Relaxed structures from a DFT study of Al on Si's site next to a vacancy of O in Si2N2O (Cmc21)

They can include metastable forms, forms that only their symmetry keeps from distorting, and reference structures, such as a clean host or a free molecule. Many lattices were held, and may come from another functional. Learned potentials proposed many of the starting structures, and made any amorphous part.

A supercell with the defect (1 Al, 64 N, 31 O and 63 Si atoms, charge -1), relaxed in r2SCAN:
159
Lattice="4.4423 8.2515 -9.7118 -4.4423 -8.2515 -9.7118 -13.327 -2.7505 0" pbc="T T T"
N -1.919 -0.703 -18.678
Si -11.751 -3.58 -16.997
Si -10.469 -0.825 -16.999
Si -7.32 -0.819 -17.002
Si -1.565 -0.83 -17.003
O -8.894 -1.146 -16.753
O -13.319 -3.916 -16.743
N -11.387 -2.07 -16.239
N -6.39 -2.06 -16.249
N -2.492 -2.073 -16.242
N -6.956 0.688 -16.243
N -1.935 0.669 -16.231
Si -10.45 -4.673 -14.567
Si -7.302 -4.676 -14.569
Si -11.753 -1.931 -14.562
Si -6.012 -1.92 -14.573
Si -2.869 -1.922 -14.57
Si -10.466 0.827 -14.573
Si -7.317 0.829 -14.569
Si -1.567 0.819 -14.565
O -8.878 -4.346 -14.334
O -4.439 -1.574 -14.338
O -8.892 1.157 -14.328
O 0.004 1.15 -14.31
N -10.832 -6.181 -13.817
N -11.38 -3.438 -13.807
N -6.367 -3.43 -13.834
N -2.518 -3.438 -13.815
N -10.826 -0.684 -13.817
N -6.944 -0.68 -13.817
N -1.929 -0.694 -13.808
N -6.387 2.068 -13.811
N -2.492 2.062 -13.808
Si -7.322 -6.32 -12.161
Si -10.444 -6.332 -12.143
Si -11.726 -3.602 -12.121
Si -6.061 -3.599 -12.134
Si -2.902 -3.582 -12.139
Si -10.457 -0.826 -12.143
Si -7.306 -0.824 -12.139
Si -1.556 -0.842 -12.135
Si -6.009 1.927 -12.139
Si -2.86 1.918 -12.137
Si -1.577 4.68 -12.137
Si 1.569 4.678 -12.141
O -8.887 -6.731 -11.931
O -13.309 -3.923 -11.88
O -4.47 -3.909 -11.887
O -8.884 -1.137 -11.893
O -4.436 1.595 -11.888
O -0.004 4.355 -11.885
N -7.048 -4.8 -11.477
N -15.278 -7.564 -11.388
N -11.397 -7.556 -11.385
N -10.77 -4.822 -11.384
N -11.37 -2.074 -11.388
N -6.395 -2.064 -11.39
N -2.51 -2.07 -11.391
N -10.834 0.683 -11.39
N -6.943 0.693 -11.389
N -1.922 0.679 -11.388
N -6.375 3.442 -11.388
N -2.497 3.432 -11.384
N 1.941 6.186 -11.389
Si -16.227 -10.162 -9.712
Si -14.897 -7.417 -9.714
Si -11.739 -7.391 -9.706
Si -6.062 -7.399 -9.701
Si -10.206 -4.666 -9.708
Al -7.619 -4.649 -9.72
Si -11.714 -1.952 -9.709
Si -6.056 -1.943 -9.701
Si -2.895 -1.927 -9.718
Si -10.46 0.831 -9.717
Si -7.315 0.842 -9.715
Si -1.553 0.814 -9.713
Si -6.013 3.59 -9.712
Si -2.862 3.577 -9.711
Si -1.575 6.34 -9.711
Si 1.576 6.331 -9.713
O -13.323 -7.089 -9.46
O -4.469 -7.09 -9.459
O -4.468 -1.621 -9.472
O 0.029 1.089 -9.452
O -8.89 1.175 -9.479
O -4.436 3.899 -9.46
O 0 6.66 -9.468
N -15.279 -8.929 -8.962
N -11.39 -8.924 -8.962
N -10.778 -6.18 -8.953
N -11.266 -3.44 -8.962
N -2.504 -3.432 -8.961
N -10.82 -0.679 -8.962
N -6.942 -0.653 -8.957
N -1.962 -0.689 -8.967
N -6.388 2.083 -8.958
N -2.473 2.068 -8.963
N -6.945 4.829 -8.96
N -1.942 4.825 -8.961
N 1.93 4.812 -8.962
N -7.034 -6.244 -8.942
N -6.517 -3.378 -8.926
Si -10.442 -6.336 -7.278
Si -7.318 -6.347 -7.286
Si -11.718 -3.59 -7.313
Si -6.062 -3.57 -7.311
Si -2.896 -3.578 -7.292
Si -10.456 -0.828 -7.287
Si -7.307 -0.824 -7.286
Si -1.559 -0.842 -7.302
Si -6.008 1.924 -7.287
Si -2.856 1.917 -7.29
Si -1.577 4.679 -7.285
Si 1.57 4.674 -7.286
O -13.304 -3.914 -7.1
O -4.472 -3.884 -7.068
O -4.433 1.588 -7.057
O -8.887 -6.668 -6.95
O -8.884 -1.144 -7.037
O -0.004 4.354 -7.035
N -15.293 -7.569 -6.532
N -10.813 -4.821 -6.524
N -6.948 -4.827 -6.523
N -11.379 -2.075 -6.536
N -6.397 -2.06 -6.512
N -2.492 -2.073 -6.533
N -10.835 0.68 -6.531
N -6.941 0.69 -6.529
N -1.925 0.671 -6.547
N -6.371 3.437 -6.534
N -2.499 3.432 -6.539
Si -10.45 -4.675 -4.853
Si -7.307 -4.679 -4.856
Si -11.753 -1.929 -4.865
Si -6.019 -1.92 -4.851
Si -2.869 -1.923 -4.859
Si -10.466 0.828 -4.856
Si -7.315 0.831 -4.856
Si -1.571 0.818 -4.869
O -8.88 -4.353 -4.587
O -4.442 -1.596 -4.608
O 0.002 1.146 -4.62
O -8.892 1.154 -4.613
N -11.381 -3.434 -4.101
N -6.385 -3.433 -4.096
N -2.509 -3.436 -4.104
N -10.831 -0.685 -4.104
N -6.946 -0.677 -4.094
N -1.933 -0.691 -4.107
N -2.509 2.047 -4.137
Si -11.758 -3.575 -2.429
Si -10.468 -0.825 -2.427
Si -7.32 -0.816 -2.421
Si -1.573 -0.816 -2.425
O -13.327 -3.915 -2.184
O -8.894 -1.154 -2.179
N -11.401 -2.062 -1.674
N -6.392 -2.062 -1.671
N -1.939 0.693 -1.682
